Relaxed point defects in BiSiTe3 (R-3)

Each is one defect in a periodic cell, named by the atoms that it adds and removes. Nearby atoms may have rearranged, and its site needn't be the most stable one. Unless it was free, the lattice is the bulk crystal's, which may come from another functional.

Te in place of one Si atom (Bi10Si9Te31, charge -3, atomic moments summing to 0.6 μB), loosely relaxed in r2SCAN+rVV10:
50
Lattice="0 -8.4315 -7.2802 10.9528 -6.3236 0 -3.6509 -10.5393 7.2802" pbc="T T T"
Te 2.536 -8.188 -5.717
Te 9.913 -12.802 -5.525
Te 2.586 -12.592 -5.451
Te 6.012 -14.744 -5.394
Te 6.147 -10.425 -5.308
Te -0.019 -9.968 -5.256
Te 4.556 -8.36 -2.331
Te 1.328 -14.504 -2.202
Te 4.956 -12.605 -2.058
Te 8.507 -10.567 -2.059
Te 4.975 -16.92 -1.973
Te 8.476 -14.674 -2.007
Te 1.122 -10.491 -1.967
Te 1.135 -6.175 -2.011
Te 8.614 -18.965 -1.892
Si 3.584 -6.262 -1.354
Si 3.725 -18.958 -1.179
Si 0.059 -12.615 -1.151
Si 7.334 -12.594 -1.147
Bi 0.073 -16.749 -0.258
Bi 3.612 -10.468 -0.188
Bi 7.131 -8.383 -0.228
Si -3.439 -18.762 -0.08
Bi 3.755 -23.205 0.005
Bi 3.698 -14.727 -0.049
Bi -0.054 -8.28 0.023
Bi 0.058 -3.913 0.033
Bi 7.31 -21.135 0.056
Bi 7.377 -16.904 0.094
Si 3.682 -6.246 0.959
Si 3.686 -18.937 1.141
Si 0.053 -12.661 1.162
Si 7.292 -12.664 1.175
Te 2.536 -16.838 1.923
Te 2.458 -12.617 1.927
Te 2.504 -8.281 1.871
Te -1.108 -14.746 1.952
Te 6.09 -14.729 1.98
Te 5.862 -10.745 1.98
Te 6.053 -18.923 2.059
Te -1.089 -10.591 2.053
Te -1.298 -6.406 2.093
Te 8.473 -9.047 2.318
Te 1.251 -14.82 5.139
Te 1.384 -10.449 5.103
Te 4.874 -12.613 5.276
Te -2.48 -12.408 5.428
Te -2.528 -8.494 5.403
Te 5.149 -16.92 5.617
Bi 0.072 -12.546 7.095

Te in place of one Si atom (Bi10Si9Te31, charge -5, atomic moments summing to 0.6 μB), loosely relaxed in r2SCAN+rVV10:
50
Lattice="0 -8.4315 -7.2802 10.9528 -6.3236 0 -3.6509 -10.5393 7.2802" pbc="T T T"
Te 2.491 -8.611 -5.783
Te 9.683 -12.646 -5.672
Te 9.66 -16.398 -5.379
Te 6.06 -10.461 -5.355
Te 6.073 -14.712 -5.292
Te 2.622 -12.544 -5.301
Te 0.52 -8.088 -3.46
Te 8.671 -18.835 -2.081
Te 1.244 -14.787 -2.132
Te 4.917 -16.982 -1.958
Te 4.534 -8.452 -2.049
Te 8.143 -14.743 -1.922
Te 4.907 -12.524 -1.941
Te 8.553 -10.624 -1.91
Te 1.354 -10.912 -1.821
Te 1.313 -5.692 -1.79
Si 3.646 -19.018 -1.23
Si 3.709 -6.229 -1.216
Si 0.014 -12.868 -1.091
Si 7.246 -12.582 -1.015
Bi -0.01 -8.36 -0.584
Bi 7.261 -21.206 -0.159
Bi -0.097 -17.012 -0.224
Bi 7.368 -8.337 -0.077
Bi 3.628 -14.826 -0.029
Bi 7.367 -17 0.158
Bi 3.709 -10.51 0.153
Bi -0.071 -3.911 0.339
Si 3.642 -19.018 1.093
Si 3.709 -6.232 1.104
Si -0.059 -12.877 1.213
Si 7.316 -12.651 1.296
Te 2.482 -16.936 1.901
Te 2.393 -8.234 1.853
Te 6.004 -19.037 2.012
Te -1.27 -14.95 1.972
Te 6.081 -14.747 2.018
Te 2.353 -12.82 2.025
Te -1.089 -10.722 2.007
Te -1.248 -6.479 1.996
Te 6.174 -10.587 2.154
Te 1.253 -14.93 4.88
Te 1.311 -10.538 5.024
Te 4.765 -12.651 5.13
Te -2.572 -8.603 5.29
Te 5.006 -16.875 5.38
Te -2.664 -12.515 5.449
Bi -0.022 -12.677 6.923
Si 7.254 -16.813 7.112
Bi 3.623 -14.738 7.142

Te in place of one Bi atom (Bi19Si20Te61, charge +1), relaxed in r2SCAN+rVV10:
100
Lattice="-7.3019 12.6472 0 3.6509 -2.1079 14.5604 10.9528 10.5393 -7.2802" pbc="T T T"
Si 10.956 10.536 -6.128
Si 7.299 16.866 -6.116
Te 9.779 12.603 -5.288
Te 6.099 14.807 -5.288
Te 6.121 18.939 -5.283
Te 2.458 21.115 -5.306
Te 4.827 4.253 -1.994
Te 1.269 6.34 -1.988
Te 4.849 8.382 -1.984
Te 1.181 10.581 -1.994
Te 4.944 12.649 -1.994
Te -2.378 12.662 -1.989
Te 1.22 14.703 -1.982
Te 8.511 14.718 -1.993
Te 4.835 16.938 -2.004
Te 1.261 18.979 -1.996
Te 8.553 10.59 -1.948
Te 4.818 21.083 -1.939
Si 3.646 6.317 -1.152
Si 0.003 12.648 -1.158
Si 7.319 12.662 -1.156
Si 3.63 18.979 -1.151
Bi -0.007 4.217 -0.018
Bi -0.004 8.43 0.013
Bi 7.267 8.408 0.005
Bi -3.651 10.54 -0.013
Bi 3.633 10.54 -0.011
Te 10.958 10.531 0.008
Bi -3.653 14.747 0.006
Bi 3.66 14.752 0.012
Bi -0.01 16.846 -0.023
Bi 7.296 16.855 -0.014
Si 3.646 6.323 1.159
Si 0.002 12.645 1.152
Si 7.303 12.616 1.152
Si 3.672 18.966 1.156
Te 2.446 4.26 1.986
Te -1.269 6.31 1.986
Te 6.035 6.305 1.981
Te 2.473 8.393 1.993
Te 9.809 8.429 1.959
Te -1.197 10.589 1.987
Te 6.096 10.573 1.989
Te -4.92 12.633 1.988
Te 2.388 12.647 1.978
Te 9.714 12.569 1.952
Te -1.185 14.712 1.984
Te 6.162 14.695 2.002
Te 2.447 16.927 1.988
Te 6.044 18.941 2
Te 1.24 2.046 5.345
Te 4.813 4.149 5.292
Te 1.18 6.366 5.293
Te 8.474 6.365 5.288
Te 4.921 8.44 5.302
Te 12.216 8.441 5.3
Te -2.387 8.452 5.303
Te 1.208 10.49 5.295
Te 8.502 10.487 5.301
Te -2.468 12.674 5.294
Te 4.829 12.685 5.291
Te 1.268 14.765 5.297
Te 8.579 14.752 5.275
Te 4.852 16.811 5.292
Si 3.653 2.079 6.139
Si 0.002 8.439 6.131
Si 7.302 8.432 6.136
Si 3.652 14.753 6.127
Bi 0.01 4.248 7.297
Bi 7.299 4.204 7.296
Bi 3.666 6.334 7.281
Bi 10.954 6.318 7.265
Bi -3.615 10.519 7.308
Bi 3.663 10.542 7.299
Bi 10.953 10.543 7.299
Bi 0.02 12.646 7.267
Bi 7.303 12.648 7.269
Bi 7.304 16.856 7.284
Si 3.638 2.115 8.446
Si 0.012 8.422 8.441
Si 7.311 8.429 8.447
Si 3.654 14.751 8.436
Te 2.389 0.05 9.252
Te 6.015 2.071 9.283
Te 2.472 4.178 9.287
Te -1.2 6.361 9.267
Te 6.106 6.368 9.273
Te 2.388 8.417 9.278
Te 9.696 8.414 9.275
Te -1.173 10.489 9.279
Te 6.131 10.497 9.277
Te 2.453 12.693 9.273
Te 6.035 14.741 9.266
Te 2.461 16.815 9.264
Te 4.835 -0.052 12.557
Te 1.172 2.155 12.578
Te 1.199 6.279 12.577
Te -2.472 8.47 12.569
Si -0.003 4.223 13.413
Si -3.656 10.535 13.403
